Relaxed point defects in MgZn2Te2Se (Cmc21)

Each is one defect in a periodic cell, named by the atoms that it adds and removes. Nearby atoms may have rearranged, and its site needn't be the most stable one. Unless it was free, the lattice is the bulk crystal's, which may come from another functional.

One Se vacancy (Mg8Se7Te16Zn16, charge +2), relaxed in r2SCAN+rVV10:
47
Lattice="0 7.3957 -7.0297 0 7.3957 7.0297 12.7451 0 0" pbc="T T T"
Te 2.213 4.909 -4.608
Te 10.531 4.911 -4.606
Te 4.237 8.53 -4.632
Te 8.507 8.531 -4.627
Se 6.371 4.983 -4.453
Zn 4.357 6.092 -3.637
Zn 8.385 6.092 -3.638
Mg 6.371 9.952 -3.518
Zn 2.598 10.098 -3.509
Zn 10.148 10.098 -3.508
Mg 0.001 5.657 -3.275
Te 2.243 2.549 -1.087
Te 10.5 2.547 -1.087
Te 4.233 13.585 -1.074
Te 8.513 13.586 -1.074
Te 4.231 6.209 -1.041
Te 8.516 6.21 -1.043
Se 6.373 9.826 -0.96
Te 2.168 9.886 -1.008
Te 10.578 9.884 -1.01
Se 12.744 13.442 -0.951
Se 6.372 2.448 -0.936
Se 12.743 6.119 -0.831
Mg 0 1.122 -0.698
Zn 4.369 1.257 -0.237
Zn 8.373 1.257 -0.233
Zn 2.092 4.997 -0.18
Zn 10.653 4.995 -0.178
Zn 4.366 8.673 -0.169
Zn 8.379 8.673 -0.169
Zn 2.089 12.391 -0.208
Zn 10.656 12.389 -0.207
Mg 6.374 4.81 0.042
Mg 6.373 12.188 0.021
Mg 0.001 8.514 0.055
Te 2.178 4.957 2.439
Te 10.559 4.957 2.442
Te 4.251 8.605 2.446
Te 8.491 8.606 2.448
Se 6.368 4.945 2.594
Se -0.001 8.674 2.632
Zn 4.371 6.151 3.332
Zn 8.366 6.152 3.332
Zn 2.103 9.813 3.286
Zn 10.64 9.813 3.286
Mg 12.742 6.248 3.523
Mg 6.372 10.019 3.543

One Se vacancy (Mg8Se7Te16Zn16, charge -2), relaxed in r2SCAN+rVV10:
47
Lattice="0 7.3957 -7.0297 0 7.3957 7.0297 12.7451 0 0" pbc="T T T"
Zn 1.528 9.43 -4.676
Te 2.009 5.086 -4.584
Te 4.227 8.642 -4.59
Te 10.605 4.936 -4.486
Te 8.516 8.61 -4.527
Se 6.339 4.937 -4.443
Zn 4.286 6.159 -3.76
Zn 8.384 6.135 -3.698
Zn 11.142 8.956 -3.559
Mg 12.587 6.754 -3.478
Mg 6.371 9.998 -3.49
Te 2.235 2.572 -1.152
Te 2.081 9.901 -1.244
Te 4.227 6.229 -1.09
Te 4.181 13.589 -1.074
Te 10.678 2.489 -0.968
Te 8.558 6.201 -1.022
Te 10.562 9.955 -0.997
Te 8.533 13.608 -1.03
Se 6.415 2.446 -0.946
Se 0.004 6.168 -0.912
Se 6.373 9.827 -0.911
Se 12.716 13.627 -0.89
Zn 4.215 8.749 -0.262
Zn 4.357 1.287 -0.183
Zn 2.05 5.038 -0.161
Zn 1.968 12.319 -0.219
Zn 8.458 1.3 -0.123
Zn 10.742 4.999 -0.065
Zn 8.455 8.698 -0.123
Zn 10.702 12.404 -0.091
Mg 6.373 4.835 0.021
Mg 0.004 8.575 0.03
Mg 6.358 12.221 0.011
Mg 0.18 1.2 0.24
Te 4.163 8.628 2.402
Te 10.674 4.669 2.545
Te 2.142 4.823 2.453
Te 8.585 8.555 2.526
Se 6.393 5.003 2.591
Se 0.018 8.684 2.611
Zn 8.559 6.01 3.335
Zn 4.27 6.106 3.301
Zn 2.036 9.96 3.272
Zn 10.737 9.837 3.408
Mg 12.735 6.261 3.531
Mg 6.367 9.933 3.512

One Te vacancy (Mg8Se8Te15Zn16, charge +2), relaxed in r2SCAN+rVV10:
47
Lattice="0 7.3957 -7.0297 0 7.3957 7.0297 12.7451 0 0" pbc="T T T"
Te 2.168 4.886 -4.553
Te 10.576 4.902 -4.558
Te 4.269 8.577 -4.582
Te 8.533 8.598 -4.589
Se 12.699 8.639 -4.482
Se 6.394 4.973 -4.418
Zn 2.031 9.778 -4.355
Zn 10.668 9.852 -3.761
Zn 4.355 6.098 -3.718
Zn 8.431 6.142 -3.687
Mg 12.729 6.267 -3.503
Mg 6.412 10.012 -3.523
Te 2.162 2.475 -1.063
Te 10.527 2.505 -1.077
Te 4.175 6.172 -1.081
Te 8.526 6.224 -1.065
Te 10.639 9.951 -1.115
Te 4.262 13.552 -1.073
Te 8.528 13.589 -1.082
Se 0.009 6.076 -0.95
Se 6.408 9.86 -0.955
Se 6.379 2.424 -0.939
Se 12.703 13.518 -0.929
Zn 4.364 1.272 -0.216
Zn 8.397 1.258 -0.181
Zn 10.662 4.957 -0.213
Zn 8.476 8.707 -0.224
Zn 2.033 4.948 -0.144
Zn 10.649 12.392 -0.124
Mg 12.662 1.138 -0.038
Mg 6.39 4.798 0.001
Zn 4.827 8.374 0.008
Zn 2.05 12.925 0.006
Mg 6.426 12.211 0.077
Mg 12.234 8.223 0.219
Te 10.581 4.921 2.424
Te 8.541 8.592 2.413
Te 2.158 4.928 2.496
Te 4.228 8.601 2.488
Se 6.38 4.982 2.56
Se 12.73 8.666 2.632
Zn 4.363 6.102 3.315
Zn 8.419 6.127 3.317
Zn 2.035 9.795 3.319
Zn 10.658 9.832 3.341
Mg 6.428 9.991 3.546
Mg 12.705 6.271 3.553

One Te vacancy (Mg8Se8Te15Zn16, charge -2), relaxed in r2SCAN+rVV10:
47
Lattice="0 7.3957 -7.0297 0 7.3957 7.0297 12.7451 0 0" pbc="T T T"
Te 10.588 4.927 -4.661
Te 8.484 8.609 -4.632
Se 12.703 8.66 -4.49
Se 6.336 4.969 -4.426
Te 4.006 8.648 -4.412
Zn 10.678 9.786 -3.757
Zn 4.24 6.145 -3.685
Zn 8.417 6.115 -3.746
Mg 0.065 6.265 -3.595
Mg 6.285 9.931 -3.524
Zn 1.517 9.998 -2.732
Te 10.61 2.547 -1.157
Te 8.517 6.191 -1.091
Te 10.635 9.936 -1.113
Te 2.122 2.509 -1.025
Se 0.063 6.251 -0.987
Te 4.114 6.403 -0.998
Te 4.095 13.447 -0.988
Se 0.048 13.512 -1.026
Se 6.252 2.441 -0.876
Se 6.47 9.824 -0.95
Mg 0.408 8.846 -0.418
Zn 8.399 1.36 -0.259
Zn 2.865 11.025 -0.275
Zn 10.739 12.486 -0.326
Zn 10.759 5.056 -0.247
Zn 8.503 8.69 -0.221
Zn 2.036 4.997 -0.097
Zn 4.212 9.031 -0.073
Mg 12.701 1.035 -0.017
Zn 4.206 1.19 -0.017
Mg 6.26 4.893 -0.009
Mg 6.354 12.204 0.005
Se 0.091 8.731 2.314
Te 2.185 12.208 2.299
Te 10.602 4.919 2.397
Te 8.546 8.616 2.436
Te 2.117 4.799 2.56
Se 6.353 4.948 2.564
Te 4.242 8.519 2.58
Zn 10.794 9.823 3.194
Zn 8.413 6.108 3.283
Zn 4.281 6.038 3.42
Zn 2.07 9.832 3.372
Mg 0.025 6.395 3.472
Mg 6.359 9.974 3.577
Te 8.487 6.246 5.93

One Te vacancy (Mg8Se8Te15Zn16, charge +1, atomic moments summing to 0.3 μB), relaxed in r2SCAN+rVV10:
47
Lattice="0 7.3957 -7.0297 0 7.3957 7.0297 12.7451 0 0" pbc="T T T"
Te 2.15 4.866 -4.562
Te 10.577 4.915 -4.582
Te 4.243 8.578 -4.557
Te 8.523 8.611 -4.586
Se 12.686 8.637 -4.454
Se 6.376 4.975 -4.432
Zn 2.012 9.793 -4.246
Zn 4.322 6.086 -3.717
Zn 8.422 6.14 -3.696
Zn 10.657 9.857 -3.698
Mg 12.741 6.255 -3.472
Mg 6.393 10.008 -3.503
Te 10.591 2.545 -1.078
Te 4.178 6.191 -1.073
Te 8.515 6.197 -1.067
Te 10.635 9.899 -1.068
Te 8.513 13.607 -1.072
Te 2.14 2.48 -1.01
Te 4.131 13.478 -1.043
Se 12.72 13.478 -0.952
Se 6.343 2.393 -0.927
Se 0.038 6.256 -0.908
Se 6.403 9.846 -0.933
Zn 4.316 1.204 -0.197
Zn 8.433 1.3 -0.197
Zn 2.001 4.985 -0.176
Zn 10.724 5.047 -0.209
Zn 8.473 8.665 -0.183
Zn 1.945 12.261 -0.16
Zn 10.655 12.373 -0.186
Mg 12.679 1.071 -0.009
Mg 6.368 4.784 0.006
Zn 4.678 8.468 0
Mg 0.185 8.71 -0.02
Mg 6.375 12.23 0.042
Te 10.572 4.914 2.425
Te 8.532 8.611 2.447
Te 2.142 4.933 2.477
Te 4.187 8.599 2.52
Se 6.374 4.98 2.568
Se -0.001 8.684 2.55
Zn 8.42 6.136 3.324
Zn 10.695 9.835 3.317
Zn 4.351 6.091 3.355
Zn 1.988 9.812 3.386
Mg 12.691 6.307 3.523
Mg 6.393 9.991 3.547

One Te vacancy (Mg8Se8Te15Zn16, charge -3, atomic moments summing to 0.4 μB), loosely relaxed in r2SCAN+rVV10:
47
Lattice="0 7.3957 -7.0297 0 7.3957 7.0297 12.7451 0 0" pbc="T T T"
Te 10.582 4.965 -4.61
Te 4.043 8.661 -4.514
Te 8.449 8.659 -4.541
Se 12.665 8.684 -4.514
Se 6.336 5.018 -4.411
Zn 8.408 6.147 -3.692
Zn 4.202 6.163 -3.65
Zn 10.663 9.831 -3.693
Mg 0.104 6.283 -3.567
Zn 1.719 10.023 -3.351
Mg 6.214 9.975 -3.4
Zn 2.632 10.334 -1.187
Te 10.591 2.568 -1.081
Te 10.769 9.927 -1.057
Te 2.155 2.523 -1.008
Te 8.526 6.218 -1.033
Se 0.031 6.28 -0.984
Te 4.212 6.357 -1.001
Te 3.964 13.305 -0.994
Se 0.015 13.528 -0.978
Te 8.453 13.623 -1.034
Se 6.289 2.415 -0.873
Se 6.5 9.794 -0.854
Zn 10.725 12.473 -0.278
Zn 8.399 1.346 -0.176
Zn 2.06 5.065 -0.231
Zn 10.758 5.079 -0.202
Mg 0.546 8.8 -0.194
Zn 8.592 8.753 -0.194
Zn 4.232 1.041 -0.131
Mg 12.724 1.069 -0.047
Mg 6.293 4.841 0.029
Zn 4.138 8.981 0.001
Mg 6.259 12.188 0.019
Te 2.177 12.271 2.346
Te 2.107 4.996 2.374
Te 10.591 4.95 2.451
Te 8.562 8.638 2.481
Se 0.051 8.748 2.476
Se 6.348 4.962 2.604
Te 4.258 8.578 2.632
Zn 8.394 6.137 3.341
Zn 10.772 9.865 3.281
Zn 2.068 9.904 3.393
Zn 4.281 6.083 3.466
Mg 0.012 6.404 3.54
Mg 6.383 10.028 3.589

One Mg vacancy (Mg7Se8Te16Zn16, charge -2), relaxed in r2SCAN+rVV10:
47
Lattice="0 7.3957 -7.0297 0 7.3957 7.0297 12.7451 0 0" pbc="T T T"
Te 2.135 4.898 -4.583
Te 10.612 4.898 -4.586
Te 4.197 8.62 -4.583
Te 8.551 8.621 -4.583
Se 0 8.676 -4.58
Se 6.373 4.981 -4.453
Zn 4.292 6.13 -3.722
Zn 8.455 6.131 -3.725
Zn 1.941 9.78 -3.71
Zn 10.805 9.78 -3.709
Mg 0.002 6.391 -3.527
Mg 6.374 9.971 -3.513
Te 4.2 6.178 -1.066
Te 8.547 6.178 -1.068
Te 2.149 9.896 -1.058
Te 10.601 9.895 -1.057
Te 4.201 13.589 -1.055
Te 8.547 13.589 -1.055
Te 1.991 2.39 -0.995
Te 10.755 2.39 -0.993
Se 0.001 6.113 -0.951
Se 6.374 2.411 -0.93
Se 6.375 9.813 -0.932
Se 0.002 13.639 -0.897
Zn 4.225 1.338 -0.234
Zn 8.52 1.339 -0.235
Zn 2.03 4.86 -0.233
Zn 10.715 4.861 -0.233
Zn 4.303 8.667 -0.183
Zn 8.449 8.668 -0.183
Zn 1.946 12.409 -0.224
Zn 10.802 12.41 -0.226
Mg 6.374 4.8 0.002
Mg 0.004 8.482 0.023
Mg 6.375 12.22 0.001
Te 2.139 4.898 2.441
Te 10.608 4.898 2.441
Te 4.199 8.611 2.464
Te 8.549 8.612 2.464
Se 6.373 4.98 2.579
Se 0 8.668 2.573
Zn 4.291 6.112 3.333
Zn 8.456 6.111 3.334
Zn 2.028 9.841 3.441
Zn 10.717 9.842 3.442
Mg 6.374 9.986 3.537
Mg 0.002 6.295 3.609

One Mg vacancy (Mg7Se8Te16Zn16, charge -1, atomic moments summing to 0.6 μB), loosely relaxed in r2SCAN+rVV10:
47
Lattice="0 7.3957 -7.0297 0 7.3957 7.0297 12.7451 0 0" pbc="T T T"
Te 2.128 4.901 -4.573
Te 10.608 4.894 -4.589
Te 4.19 8.617 -4.566
Te 8.556 8.619 -4.576
Se 0.005 8.681 -4.617
Se 6.373 4.981 -4.446
Zn 4.294 6.118 -3.721
Zn 8.451 6.127 -3.722
Zn 1.934 9.77 -3.706
Zn 10.808 9.771 -3.719
Mg 12.736 6.397 -3.538
Mg 6.377 9.972 -3.502
Te 4.194 6.166 -1.067
Te 8.557 6.172 -1.064
Te 2.145 9.909 -1.063
Te 10.606 9.911 -1.071
Te 4.197 13.58 -1.053
Te 8.554 13.581 -1.06
Te 2.023 2.428 -1.02
Te 10.753 2.409 -1.013
Se 12.741 6.13 -0.961
Se 6.377 2.4 -0.926
Se 6.373 9.797 -0.922
Se 0.004 13.667 -0.908
Zn 4.25 1.301 -0.197
Zn 8.511 1.306 -0.213
Zn 2.006 4.909 -0.203
Zn 10.729 4.895 -0.206
Zn 4.288 8.669 -0.181
Zn 8.461 8.677 -0.184
Zn 1.942 12.419 -0.214
Zn 10.805 12.43 -0.219
Mg 6.378 4.8 0.009
Mg 0 8.502 0.017
Mg 6.378 12.208 0.009
Te 2.143 4.89 2.45
Te 10.606 4.892 2.445
Te 4.191 8.606 2.474
Te 8.551 8.606 2.464
Se 6.374 4.977 2.583
Se 12.738 8.656 2.568
Zn 4.299 6.104 3.333
Zn 8.45 6.106 3.33
Zn 2.012 9.819 3.398
Zn 10.72 9.832 3.413
Mg 6.374 9.984 3.534
Mg 0.001 6.282 3.595

One Zn vacancy (Mg8Se8Te16Zn15, charge -2), relaxed in r2SCAN+rVV10:
47
Lattice="0 7.3957 -7.0297 0 7.3957 7.0297 12.7451 0 0" pbc="T T T"
Te 2.169 4.911 -4.556
Te 10.615 4.9 -4.581
Te 8.486 8.61 -4.571
Se 6.385 4.957 -4.465
Te 4.058 8.636 -4.54
Se 0.031 8.708 -4.438
Zn 10.738 9.738 -3.755
Zn 8.43 6.115 -3.723
Zn 4.356 6.212 -3.739
Mg 0.021 6.378 -3.528
Mg 6.238 9.934 -3.539
Te 2.165 9.895 -1.211
Te 10.611 2.485 -1.058
Te 4.223 6.21 -1.067
Te 8.529 6.179 -1.064
Te 10.604 9.873 -1.069
Te 4.192 13.59 -1.067
Te 8.533 13.581 -1.06
Te 2.165 2.504 -1.044
Se 6.369 2.424 -0.93
Se 0.007 6.141 -0.945
Se 6.361 9.808 -0.946
Se 0.023 13.515 -0.948
Zn 8.423 1.285 -0.185
Zn 10.726 4.986 -0.177
Zn 4.222 8.726 -0.185
Zn 8.422 8.686 -0.204
Zn 2.048 12.25 -0.17
Zn 10.729 12.362 -0.208
Zn 4.327 1.244 -0.077
Zn 2.059 5.009 -0.094
Mg 6.342 4.811 0.032
Mg 0.117 8.553 -0.008
Mg 6.341 12.198 -0.012
Mg 0.029 1.087 0.094
Te 2.174 4.773 2.477
Te 10.605 4.894 2.464
Te 4.219 8.618 2.464
Te 8.536 8.594 2.452
Se 6.355 4.971 2.595
Se 0.015 8.661 2.576
Zn 4.218 6.108 3.292
Zn 8.423 6.091 3.317
Zn 10.722 9.809 3.327
Zn 2.05 9.841 3.366
Mg 0.116 6.246 3.491
Mg 6.369 9.983 3.539

One Zn vacancy (Mg8Se8Te16Zn15, charge -1, atomic moments summing to 0.6 μB), relaxed in r2SCAN+rVV10:
47
Lattice="0 7.3957 -7.0297 0 7.3957 7.0297 12.7451 0 0" pbc="T T T"
Te 2.134 4.904 -4.563
Te 10.608 4.886 -4.578
Te 8.475 8.594 -4.577
Te 4.061 8.719 -4.567
Se 6.318 5.005 -4.454
Se 0.049 8.724 -4.429
Zn 10.726 9.722 -3.753
Zn 8.415 6.098 -3.725
Zn 4.267 6.205 -3.701
Mg 12.737 6.383 -3.511
Mg 6.286 9.964 -3.503
Te 2.171 9.906 -1.229
Te 2.142 2.487 -1.066
Te 10.609 2.484 -1.066
Te 4.219 6.23 -1.054
Te 8.544 6.186 -1.073
Te 10.604 9.871 -1.074
Te 8.541 13.583 -1.061
Te 4.192 13.602 -1.04
Se 6.37 2.436 -0.939
Se 0.024 6.135 -0.922
Se 6.363 9.81 -0.922
Se 0.023 13.507 -0.945
Zn 8.424 1.286 -0.191
Zn 2.069 4.975 -0.152
Zn 10.727 4.98 -0.184
Zn 8.433 8.684 -0.196
Zn 4.222 8.754 -0.175
Zn 2.04 12.263 -0.174
Zn 10.726 12.355 -0.204
Zn 4.323 1.292 -0.128
Mg 6.371 4.825 0.02
Mg 0.113 8.565 -0.013
Mg 6.357 12.206 -0.001
Mg 12.743 1.081 0.101
Te 2.264 4.74 2.455
Te 10.6 4.87 2.453
Te 4.191 8.592 2.467
Te 8.526 8.609 2.455
Se 6.396 4.977 2.592
Se 0.024 8.605 2.576
Zn 4.314 6.099 3.337
Zn 8.453 6.113 3.325
Zn 2.026 9.817 3.347
Zn 10.729 9.788 3.325
Mg 0.083 6.177 3.51
Mg 6.352 9.996 3.526

One interstitial Se atom (Mg8Se9Te16Zn16, charge -2), loosely relaxed in r2SCAN+rVV10:
49
Lattice="0 7.3957 -7.0297 0 7.3957 7.0297 12.7451 0 0" pbc="T T T"
Te 4.128 8.734 -4.601
Te 8.62 8.716 -4.593
Se 6.364 5.199 -4.471
Se 0.053 7.734 -4.193
Zn 1.691 9.643 -3.862
Zn 4.236 6.253 -3.764
Zn 11.074 9.511 -3.827
Zn 8.495 6.236 -3.743
Mg 6.38 10.074 -3.586
Mg 0.001 5.504 -3.233
Te 2.101 9.945 -1.189
Te 10.643 9.935 -1.189
Te 2.142 2.519 -1.115
Te 10.604 2.501 -1.131
Te 4.187 6.27 -1.117
Te 8.628 6.25 -1.104
Se 6.373 9.909 -1.022
Te 4.244 13.685 -1.045
Se 12.741 13.66 -1.041
Se 6.374 2.548 -0.926
Se 0.016 6.043 -0.752
Zn 8.452 8.746 -0.296
Zn 4.291 8.769 -0.287
Zn 1.983 12.438 -0.316
Zn 10.746 12.439 -0.332
Zn 4.308 1.379 -0.201
Zn 8.443 1.376 -0.193
Zn 2.117 4.973 0.004
Mg 6.404 4.973 -0.042
Mg 0 8.513 -0.041
Mg 6.371 12.267 0.015
Zn 10.738 4.905 0.09
Mg 0.001 1.164 0.335
Se 12.679 3.302 1.824
Te 2.252 12.165 2.335
Te 10.502 12.188 2.324
Te 4.347 8.786 2.374
Te 8.382 8.831 2.365
Se 6.358 5.061 2.519
Se 12.742 8.645 2.531
Te 2.468 5.171 2.574
Te 10.222 5.223 2.608
Mg 12.724 6.144 3.338
Zn 8.178 6.454 3.346
Zn 2.088 9.725 3.284
Zn 10.654 9.742 3.271
Zn 4.506 6.398 3.351
Mg 6.354 10.266 3.558
Te 8.484 6.296 5.982

One interstitial Se atom (Mg8Se9Te16Zn16, charge -1, atomic moments summing to 0.6 μB), loosely relaxed in r2SCAN+rVV10:
49
Lattice="0 7.3957 -7.0297 0 7.3957 7.0297 12.7451 0 0" pbc="T T T"
Te 4.137 8.72 -4.56
Te 8.606 8.698 -4.627
Se 6.357 5.127 -4.505
Se 0.184 7.934 -4.325
Zn 8.447 6.206 -3.833
Zn 4.291 6.256 -3.75
Zn 1.747 9.892 -3.783
Zn 10.981 9.312 -3.645
Mg 6.383 9.989 -3.536
Mg 0.086 5.661 -3.391
Te 8.481 6.266 -1.211
Te 10.573 2.522 -1.13
Te 4.208 6.263 -1.113
Te 2.068 9.931 -1.121
Te 10.59 9.87 -1.091
Te 4.225 13.656 -1.066
Te 2.142 2.509 -1.036
Se 6.343 9.873 -0.98
Te 8.533 13.619 -1.048
Se 0.003 13.669 -1.005
Se 6.355 2.493 -0.923
Se 0.058 6.045 -0.894
Zn 10.643 5.018 -0.314
Zn 1.981 12.425 -0.275
Zn 10.795 12.398 -0.307
Zn 8.424 1.332 -0.232
Zn 8.387 8.709 -0.219
Zn 4.263 8.75 -0.245
Zn 4.316 1.325 -0.144
Zn 2.129 4.972 -0.1
Mg 6.374 4.899 -0.023
Mg 12.727 8.457 0.028
Mg 6.35 12.243 -0.015
Mg 12.686 1.32 0.286
Se 12.282 3.545 2.248
Te 10.389 5.752 2.171
Te 10.543 12.209 2.348
Te 4.316 8.683 2.413
Te 8.389 8.781 2.438
Te 2.322 12.167 2.353
Se 6.44 4.97 2.541
Te 2.492 5.054 2.485
Se 0.082 8.661 2.588
Zn 4.549 6.271 3.346
Zn 10.708 9.732 3.252
Zn 2.114 9.756 3.345
Mg 0.099 6.141 3.424
Zn 8.232 6.315 3.403
Mg 6.315 10.205 3.563

One interstitial Te atom (Mg8Se8Te17Zn16, charge -2), relaxed in r2SCAN+rVV10:
49
Lattice="0 7.3957 -7.0297 0 7.3957 7.0297 12.7451 0 0" pbc="T T T"
Te 4.141 8.716 -4.596
Te 8.603 8.714 -4.599
Se 6.376 5.203 -4.491
Se 0.002 7.568 -4.254
Zn 4.252 6.232 -3.783
Zn 8.498 6.235 -3.776
Zn 1.708 9.319 -3.743
Zn 11.038 9.321 -3.746
Mg 6.375 10.064 -3.568
Mg 0.005 5.36 -3.247
Te 2.121 9.878 -1.164
Te 10.627 9.879 -1.166
Te 2.129 2.507 -1.113
Te 10.616 2.508 -1.11
Te 4.186 6.251 -1.146
Te 8.561 6.251 -1.141
Se -0.001 13.597 -1.071
Te 4.254 13.675 -1.059
Se 6.375 9.897 -1.017
Se 6.371 2.525 -0.905
Se 12.744 6.015 -0.794
Zn 4.319 8.729 -0.265
Zn 8.432 8.732 -0.266
Zn 2.003 12.401 -0.349
Zn 10.739 12.402 -0.348
Zn 4.29 1.364 -0.197
Zn 8.454 1.361 -0.201
Mg 6.372 4.949 -0.036
Zn 2.106 4.984 0.01
Zn 10.642 4.979 0.016
Mg 0.002 8.466 -0.019
Mg 6.373 12.254 0.007
Mg 0.001 1.089 0.28
Te 0.004 3.362 2.01
Te 2.273 12.136 2.307
Te 10.476 12.14 2.309
Te 4.407 8.84 2.385
Te 8.345 8.842 2.382
Se 6.371 5.032 2.516
Te 2.544 5.309 2.54
Te 10.201 5.3 2.545
Se 0 8.624 2.546
Mg -0.001 6.102 3.308
Zn 8.146 6.464 3.345
Zn 2.101 9.687 3.281
Zn 10.647 9.69 3.282
Zn 4.601 6.463 3.35
Mg 6.375 10.311 3.593
Te 8.488 6.277 5.968

One interstitial Te atom (Mg8Se8Te17Zn16, charge -1, atomic moments summing to 0.6 μB), loosely relaxed in r2SCAN+rVV10:
49
Lattice="0 7.3957 -7.0297 0 7.3957 7.0297 12.7451 0 0" pbc="T T T"
Te 4.219 8.626 -4.629
Te 8.628 8.707 -4.555
Se 6.424 5.099 -4.53
Se 12.629 7.923 -4.345
Zn 4.34 6.143 -3.844
Zn 10.975 9.859 -3.753
Zn 8.45 6.251 -3.736
Zn 1.892 9.202 -3.594
Mg 6.392 9.979 -3.531
Mg 12.661 5.643 -3.418
Te 4.266 6.215 -1.235
Te 2.174 2.455 -1.146
Te 8.515 6.226 -1.1
Te 10.704 9.859 -1.099
Te 4.185 13.573 -1.065
Te 8.497 13.616 -1.072
Te 10.592 2.476 -1.016
Te 2.187 9.787 -1.047
Se 6.414 9.832 -0.986
Se 12.728 13.572 -1.017
Se 6.395 2.451 -0.902
Se 12.651 5.997 -0.92
Zn 2.083 4.956 -0.351
Zn 1.955 12.324 -0.305
Zn 10.721 12.358 -0.295
Zn 4.325 1.284 -0.233
Zn 4.395 8.647 -0.178
Zn 8.49 8.721 -0.241
Zn 8.433 1.275 -0.136
Zn 10.59 4.94 -0.064
Mg 6.351 4.86 -0.017
Mg 6.378 12.199 -0.032
Mg 0.06 8.377 0.079
Mg 0.041 1.159 0.2
Te 2.316 6.075 2.013
Te 0.544 3.614 2.27
Te 2.218 12.186 2.347
Te 10.408 12.18 2.341
Te 8.425 8.669 2.413
Se 6.225 4.949 2.541
Te 10.181 5.066 2.514
Te 4.433 8.814 2.468
Se 12.633 8.732 2.622
Zn 2.085 9.711 3.239
Zn 8.109 6.267 3.341
Mg 12.592 6.226 3.424
Zn 4.442 6.315 3.389
Zn 10.584 9.787 3.372
Mg 6.488 10.218 3.598

Se in place of one Mg atom (Mg7Se9Te16Zn16, charge +2), loosely relaxed in r2SCAN+rVV10:
48
Lattice="0 7.3957 -7.0297 0 7.3957 7.0297 12.7451 0 0" pbc="T T T"
Te 2.166 4.928 -4.558
Te 10.576 4.928 -4.566
Te 4.22 8.602 -4.558
Te 8.516 8.603 -4.562
Se 6.371 4.983 -4.45
Se 12.736 8.778 -4.375
Zn 4.348 6.124 -3.698
Zn 8.396 6.124 -3.699
Zn 2.119 9.87 -3.689
Zn 10.613 9.88 -3.704
Mg 12.743 6.298 -3.531
Mg 6.37 10.002 -3.47
Te 2.151 2.565 -1.079
Te 10.6 2.559 -1.082
Te 4.207 6.157 -1.067
Te 8.542 6.153 -1.067
Te 2.162 9.901 -1.062
Te 10.59 9.898 -1.077
Te 4.227 13.588 -1.064
Te 8.512 13.586 -1.067
Se -0.001 6.178 -0.962
Se 12.744 13.42 -0.953
Se 6.374 2.433 -0.923
Se 6.38 9.778 -0.917
Zn 4.322 8.659 -0.178
Zn 8.433 8.654 -0.178
Zn 10.608 12.352 -0.153
Zn 4.372 1.222 -0.132
Zn 8.379 1.221 -0.136
Zn 2.01 5.105 -0.12
Zn 10.736 5.09 -0.123
Zn 2.127 12.356 -0.148
Se 0.015 1.131 -0.048
Mg 0.002 8.543 0.01
Mg 6.371 12.168 0.028
Mg 6.374 4.809 0.052
Te 2.183 4.931 2.471
Te 10.564 4.939 2.469
Te 4.219 8.614 2.468
Te 8.529 8.616 2.466
Se 6.372 4.978 2.6
Se 0 8.665 2.573
Zn 2.03 9.822 3.222
Zn 10.717 9.824 3.223
Zn 4.355 6.142 3.334
Zn 8.39 6.144 3.333
Mg 0.005 6.282 3.486
Mg 6.374 10.013 3.539

Se in place of one Mg atom (Mg7Se9Te16Zn16, charge -2), relaxed in r2SCAN+rVV10:
48
Lattice="0 7.3957 -7.0297 0 7.3957 7.0297 12.7451 0 0" pbc="T T T"
Se 0.002 7.679 -5.929
Te 2.201 4.827 -4.579
Te 10.538 4.836 -4.586
Te 4.171 8.625 -4.63
Te 8.565 8.627 -4.641
Se 6.369 5.027 -4.497
Se 12.741 8.958 -3.827
Zn 4.291 6.145 -3.737
Zn 8.446 6.148 -3.743
Mg 12.744 6.336 -3.736
Mg 6.37 9.928 -3.553
Zn 2.166 10.008 -3.626
Zn 10.572 10.001 -3.635
Te 2.007 2.41 -1.075
Te 10.736 2.417 -1.08
Se 12.744 6.1 -1.079
Te 4.224 6.181 -1.095
Te 8.519 6.183 -1.101
Se 0.001 13.334 -1.092
Te 4.201 13.614 -1.077
Te 8.544 13.615 -1.08
Se 6.371 2.425 -0.952
Se 6.372 9.831 -0.973
Te 2.256 9.908 -0.997
Te 10.489 9.902 -1.003
Zn 2.023 4.881 -0.352
Zn 4.218 1.365 -0.28
Zn 8.528 1.367 -0.288
Zn 10.718 4.887 -0.345
Zn 4.368 8.642 -0.17
Zn 8.377 8.643 -0.171
Zn 2.023 12.393 -0.17
Zn 10.721 12.387 -0.178
Mg 0.002 8.484 -0.134
Mg 6.373 4.796 -0.014
Mg 6.374 12.234 -0.036
Te 2.189 4.994 2.343
Te 10.553 4.993 2.348
Te 4.264 8.603 2.455
Te 8.481 8.607 2.453
Se 12.742 8.701 2.453
Se 6.371 4.938 2.559
Zn 4.344 6.129 3.318
Zn 8.397 6.131 3.315
Mg -0.001 6.342 3.443
Zn 2.071 9.785 3.374
Zn 10.673 9.792 3.37
Mg 6.372 10.055 3.53
